Relaxed surfaces of Hf3NC2 (C2/m)

Miller indices refer to the conventional cell with roughly a = 5.6 Å, b = 9.8 Å, c = 5.6 Å, beta = 109.5°. A slab's termination, or an adsorbate's site, needn't be the most stable one. Unless it was free, the lattice is the bulk crystal's, which may come from another functional.

A (10-1) slab (20 C, 30 Hf and 10 N atoms), relaxed in r2SCAN:
60
Lattice="6.5107 0 0 0 9.7667 0 0 0 24.236" pbc="T T F"
C 3.26 1.617 7.514
C 3.269 4.883 7.521
C 6.499 4.883 7.512
C 3.26 8.15 7.514
Hf 1.638 0 7.622
Hf 4.879 0 7.627
N 6.508 1.612 7.554
Hf 1.633 3.257 7.612
Hf 4.874 3.261 7.629
Hf 1.633 6.51 7.612
Hf 4.874 6.505 7.629
N 6.508 8.155 7.554
C 1.632 0 9.791
C 4.88 0 9.789
C 1.628 3.256 9.793
N 4.883 3.258 9.765
C 1.628 6.511 9.793
N 4.883 6.509 9.765
Hf 0.012 1.624 9.866
Hf 3.243 1.623 9.861
Hf 0.019 4.883 9.854
Hf 3.235 4.883 9.858
Hf 0.012 8.143 9.866
Hf 3.243 8.144 9.861
Hf 1.611 0 12.122
Hf 4.899 0 12.114
C -0.001 1.624 12.118
N 3.255 1.615 12.118
Hf 1.615 3.269 12.113
Hf 4.894 3.269 12.123
C -0.001 4.883 12.118
C 3.255 4.883 12.118
Hf 1.615 6.498 12.113
Hf 4.894 6.498 12.123
C -0.001 8.142 12.118
N 3.255 8.152 12.118
C 1.629 0 14.447
C 4.878 0 14.445
Hf 3.266 1.623 14.375
Hf 6.497 1.624 14.37
C 4.881 3.256 14.443
Hf 3.275 4.883 14.378
Hf 6.491 4.883 14.382
C 4.881 6.511 14.443
Hf 3.266 8.144 14.375
Hf 6.497 8.143 14.37
N 1.626 3.258 14.471
N 1.626 6.509 14.471
Hf 1.631 0 16.609
Hf 4.871 0 16.614
Hf 1.636 3.261 16.607
Hf 4.876 3.257 16.624
Hf 1.636 6.505 16.607
Hf 4.876 6.51 16.624
N 0.001 1.612 16.682
C 3.25 1.617 16.722
C 0.01 4.883 16.724
C 3.241 4.883 16.715
C 3.25 8.15 16.722
N 0.001 8.155 16.682

A (131) slab (20 C, 30 Hf and 10 N atoms), relaxed in r2SCAN:
60
Lattice="7.2796 0 0 -2.9135 8.7391 0 0 0 24.2307" pbc="T T F"
C 3.266 1.099 7.516
C 4.73 4.013 7.513
C -1.101 6.913 7.519
C 3.285 8.371 7.51
Hf 1.1 0.358 7.627
Hf 5.457 1.822 7.603
N 0.371 2.557 7.553
Hf 2.555 3.27 7.622
Hf -0.375 4.739 7.625
N 1.819 5.449 7.558
Hf 4.008 6.189 7.628
Hf 1.083 7.65 7.609
N 1.093 0.361 9.761
C 5.461 1.819 9.787
C 2.552 3.275 9.784
C -0.369 4.734 9.791
N 4.001 6.192 9.763
C 1.09 7.648 9.79
Hf 3.253 8.383 9.846
Hf 3.29 1.096 9.853
Hf 0.357 2.562 9.863
Hf 4.738 3.99 9.856
Hf 1.81 5.459 9.863
Hf -1.072 6.91 9.855
Hf 1.083 0.355 12.118
N 3.277 1.099 12.115
Hf 5.479 1.807 12.116
C 0.365 2.548 12.115
Hf 2.53 3.289 12.115
N 4.732 3.997 12.116
Hf -0.354 4.741 12.113
C 1.821 5.458 12.124
Hf 3.996 6.204 12.121
C -1.092 6.918 12.115
Hf 1.099 7.631 12.109
C 3.274 8.377 12.107
C 1.099 0.362 14.44
Hf 3.271 1.107 14.374
C 5.457 1.821 14.447
Hf 0.373 2.534 14.368
C 2.548 3.277 14.444
Hf 4.719 4 14.378
Hf 1.842 5.452 14.385
C 4.005 6.187 14.44
Hf -1.112 6.926 14.376
Hf 3.285 8.377 14.368
N -0.363 4.735 14.47
N 1.095 7.643 14.468
Hf 1.104 0.357 16.606
Hf 5.454 1.826 16.609
Hf 2.552 3.274 16.628
Hf -0.37 4.738 16.604
Hf 4.012 6.186 16.622
Hf 1.087 7.646 16.603
C 3.279 1.083 16.718
N 0.359 2.539 16.678
C 4.743 3.997 16.714
C 1.811 5.464 16.721
C -1.083 6.922 16.711
N 3.276 8.386 16.673
